Relaxed structures: Ru(0001) on ZrO2(001) (tetragonal zirconia structure)

The metal film is strained to fit the substrate, and the learned potential PET-MAD placed it. DFT then relaxed the substrate's upper half and the film's two nearest planes, with the rest of the film rigid.

The substrate's slab alone (48 O and 24 Zr atoms), relaxed in r2SCAN+rVV10:
72
Lattice="3.5935 7.187 0 -7.187 7.187 0 0 0 29.0912" pbc="T T F"
O -1.832 3.592 5.5
O 1.761 3.592 5.5
O -5.426 7.185 5.5
O -1.832 7.185 5.5
O 1.761 7.185 5.5
O -1.832 10.779 5.5
Zr -0.037 3.592 6.444
Zr -3.631 7.185 6.444
Zr -0.037 7.185 6.444
Zr 3.556 7.185 6.444
Zr -3.631 10.779 6.444
Zr -0.037 10.779 6.444
O -0.031 1.795 7.387
O -3.624 5.389 7.387
O -0.031 5.389 7.387
O -3.624 8.982 7.387
O -0.031 8.982 7.387
O -3.624 12.576 7.387
O -1.819 3.592 8.101
O 1.775 3.592 8.101
O -5.412 7.186 8.101
O -1.819 7.186 8.101
O 1.775 7.186 8.101
O -1.819 10.779 8.101
Zr -1.796 1.796 9.085
Zr -5.389 5.389 9.085
Zr -1.796 5.389 9.085
Zr 1.798 5.389 9.085
Zr -5.389 8.983 9.085
Zr -1.796 8.983 9.085
O 0 1.797 10.118
O -3.594 5.39 10.118
O 0 5.39 10.118
O -3.593 8.984 10.118
O 0 8.984 10.118
O -3.593 12.577 10.118
O -1.8 3.594 10.739
O 1.793 3.594 10.739
O -5.394 7.187 10.739
O -1.8 7.187 10.739
O 1.793 7.187 10.739
O -1.8 10.781 10.739
Zr -3.589 3.592 11.733
Zr 0.004 3.592 11.733
Zr -7.184 7.188 11.733
Zr -3.59 7.188 11.733
Zr 0.003 7.188 11.733
Zr -3.59 10.779 11.733
O -0.143 1.797 12.69
O -3.591 5.39 12.692
O 0.004 5.39 12.692
O -3.737 8.983 12.689
O -0.145 8.983 12.69
O -3.589 12.577 12.691
O -1.887 3.593 13.474
O 1.709 3.593 13.474
O -5.478 7.187 13.474
O -1.885 7.186 13.473
O 1.709 7.187 13.473
O -1.886 10.78 13.476
Zr -1.618 1.796 14.399
Zr -2.133 5.39 14.405
Zr 1.461 5.39 14.405
Zr -5.212 8.983 14.399
Zr -1.617 8.983 14.399
Zr -2.133 12.577 14.405
O 0.146 1.797 15.332
O -3.899 5.39 15.336
O -0.305 5.39 15.336
O -3.447 8.983 15.332
O 0.147 8.983 15.333
O -3.899 12.578 15.335

The substrate's slab alone (48 O and 24 Zr atoms), relaxed in r2SCAN+rVV10:
72
Lattice="3.5935 7.187 0 -7.187 7.187 0 0 0 29.0912" pbc="T T F"
O -1.832 3.592 5.5
O 1.761 3.592 5.5
O -5.426 7.185 5.5
O -1.832 7.185 5.5
O 1.761 7.185 5.5
O -1.832 10.779 5.5
Zr -0.037 3.592 6.444
Zr -3.631 7.185 6.444
Zr -0.037 7.185 6.444
Zr 3.556 7.185 6.444
Zr -3.631 10.779 6.444
Zr -0.037 10.779 6.444
O -0.031 1.795 7.387
O -3.624 5.389 7.387
O -0.031 5.389 7.387
O -3.624 8.982 7.387
O -0.031 8.982 7.387
O -3.624 12.576 7.387
O -1.819 3.592 8.101
O 1.775 3.592 8.101
O -5.412 7.186 8.101
O -1.819 7.186 8.101
O 1.775 7.186 8.101
O -1.819 10.779 8.101
Zr -1.796 1.796 9.085
Zr -5.389 5.389 9.085
Zr -1.796 5.389 9.085
Zr 1.798 5.389 9.085
Zr -5.389 8.983 9.085
Zr -1.796 8.983 9.085
O 0 1.797 10.118
O -3.594 5.39 10.118
O 0 5.39 10.118
O -3.593 8.984 10.118
O 0 8.984 10.118
O -3.593 12.577 10.118
O -1.798 3.593 10.73
O 1.796 3.593 10.73
O -5.391 7.187 10.73
O -1.798 7.187 10.73
O 1.795 7.187 10.73
O -1.798 10.78 10.73
Zr -0.001 3.588 11.728
Zr -3.595 7.181 11.728
Zr -0.001 7.181 11.728
Zr -3.595 10.775 11.728
Zr -0.001 10.775 11.728
Zr -3.595 14.368 11.728
O -0.005 1.791 12.699
O -3.599 5.385 12.699
O -0.005 5.385 12.699
O -3.599 8.978 12.699
O -0.005 8.978 12.699
O -3.599 12.572 12.699
O -1.808 3.587 13.439
O 1.786 3.587 13.439
O -5.401 7.181 13.439
O -1.808 7.181 13.439
O 1.786 7.181 13.439
O -1.808 10.774 13.439
Zr -1.816 5.384 14.374
Zr 1.777 5.384 14.374
Zr -5.41 8.978 14.374
Zr -1.816 8.978 14.374
Zr 1.777 8.978 14.374
Zr -1.816 12.571 14.374
O -0.018 1.79 15.314
O -3.611 5.384 15.314
O -0.018 5.384 15.314
O -3.611 8.977 15.314
O -0.018 8.977 15.314
O -3.611 12.571 15.314

The strained film alone (48 Ru atoms), relaxed in r2SCAN+rVV10:
48
Lattice="3.5935 7.187 0 -7.187 7.187 0 0 0 29.0912" pbc="T T F"
Ru -2.864 3.61 17.582
Ru -0.169 3.61 17.582
Ru -4.361 6.005 17.582
Ru -1.666 6.005 17.582
Ru 1.029 6.005 17.582
Ru -5.858 8.401 17.582
Ru -3.163 8.401 17.582
Ru -0.468 8.401 17.582
Ru 2.227 8.401 17.582
Ru -4.66 10.796 17.582
Ru -1.965 10.796 17.582
Ru -3.463 13.192 17.582
Ru -0.036 2.027 19.618
Ru -4.229 4.422 19.618
Ru -1.534 4.422 19.618
Ru 1.162 4.422 19.618
Ru -5.726 6.818 19.618
Ru -3.031 6.818 19.618
Ru -0.336 6.818 19.618
Ru 2.36 6.818 19.618
Ru -4.528 9.214 19.618
Ru -1.833 9.214 19.618
Ru 0.862 9.214 19.618
Ru -3.33 11.609 19.618
Ru -2.866 3.607 21.724
Ru -0.171 3.607 21.724
Ru -4.364 6.003 21.724
Ru -1.668 6.003 21.724
Ru 1.027 6.003 21.724
Ru -5.861 8.399 21.724
Ru -3.166 8.399 21.724
Ru -0.471 8.399 21.724
Ru 2.224 8.399 21.724
Ru -4.663 10.794 21.724
Ru -1.968 10.794 21.724
Ru -3.465 13.19 21.724
Ru -0.071 2.01 23.852
Ru -4.264 4.406 23.852
Ru -1.569 4.406 23.852
Ru 1.127 4.406 23.852
Ru -5.761 6.802 23.852
Ru -3.066 6.802 23.852
Ru -0.371 6.802 23.852
Ru 2.324 6.802 23.852
Ru -4.563 9.197 23.852
Ru -1.868 9.197 23.852
Ru 0.827 9.197 23.852
Ru -3.365 11.593 23.852
